Relaxed surfaces of Ni2Pt3 (P-3m1)

Miller indices refer to the conventional cell with roughly a = 2.7 Å, c = 10.6 Å. A slab's termination, or an adsorbate's site, needn't be the most stable one. Unless it was free, the lattice is the bulk crystal's, which may come from another functional.

A (0001) slab (4 Ni and 6 Pt atoms), relaxed in r2SCAN:
10
Lattice="2.7217 0 0 -1.3609 2.3571 0 0 0 33.3782" pbc="T T F"
Pt 0 1.571 7.132
Ni 1.361 0.786 9.169
Pt 0 0 11.279
Ni 0 1.571 13.397
Pt 1.361 0.786 15.456
Pt 0 1.571 17.922
Ni 1.361 0.786 19.982
Pt 0 0 22.099
Ni 0 1.571 24.21
Pt 1.361 0.786 26.246
